Relaxed point defects in CdMgSiSe4 (I-4)

Each is one defect in a periodic cell, named by the atoms that it adds and removes. Nearby atoms may have rearranged, and its site needn't be the most stable one. Unless it was free, the lattice is the bulk crystal's, which may come from another functional.

One Cd vacancy (Cd8Mg9Se36Si9, net moment 2 μB), relaxed in r2SCAN+rVV10:
62
Lattice="0 0 -11.2844 8.439 -8.439 -5.6422 -16.878 0 11.2844" pbc="T T T"
Si 5.686 -8.397 -14.09
Se 7.009 -7.264 -12.611
Cd 5.543 -5.547 -11.262
Se -1.702 -7.051 -9.882
Se -1.328 -1.035 -9.879
Se 3.937 -7.079 -9.838
Se 1.727 -4.204 -9.844
Si -2.786 -5.611 -8.478
Mg 0.024 -2.763 -8.47
Si 2.828 -5.653 -8.449
Se -4.235 -6.712 -7.083
Se 4.321 -4.602 -7.053
Se -1.36 -4.502 -7.088
Se -4.21 -1.131 -7.123
Se 1.388 -6.737 -7.044
Cd -2.892 -2.896 -5.665
Cd -2.827 -8.425 -5.633
Se -1.175 -1.43 -4.316
Se -7.111 -7.404 -4.237
Se -1.088 -7.003 -4.233
Se 4.522 -7.007 -4.211
Se -4.602 -4.321 -4.231
Se -10.166 -4.235 -4.202
Se 1.131 -4.21 -4.161
Se -6.737 -1.388 -4.24
Mg -8.463 -5.676 -2.828
Mg -2.803 -5.619 -2.849
Mg 2.82 -5.636 -2.794
Si -11.267 -2.786 -2.807
Si -5.653 -2.828 -2.835
Si -0.042 -2.753 -2.837
Mg -8.439 0 -2.821
Mg -2.763 -0.024 -2.815
Se -4.229 -7.308 -1.481
Se 1.436 -7.351 -1.409
Se -7.079 -3.937 -1.446
Se -1.432 -3.917 -1.431
Se -12.76 -3.837 -1.411
Se -9.827 -1.702 -1.402
Se -4.204 -1.727 -1.441
Se 1.035 -1.328 -1.406
Cd 0.014 -5.612 -0.009
Cd -5.547 -5.543 -0.023
Cd -5.612 -0.014 0.009
Se -7.264 -7.009 1.327
Se -3.837 -4.118 1.411
Se -12.961 -1.432 1.431
Se -7.351 -1.436 1.409
Se -9.57 -4.229 1.481
Mg -5.676 -8.415 2.828
Si -8.397 -5.686 2.805
Mg -11.259 -2.803 2.849
Mg -5.636 -2.82 2.794
Si -14.125 -0.042 2.837
Si -8.439 0 2.821
Se -9.474 -7.111 4.237
Se -7.007 -4.522 4.211
Se -9.875 -1.088 4.233
Se -15.448 -1.175 4.316
Cd -8.453 -2.827 5.633
Cd -13.982 -2.892 5.665
Se -12.376 -1.36 7.088
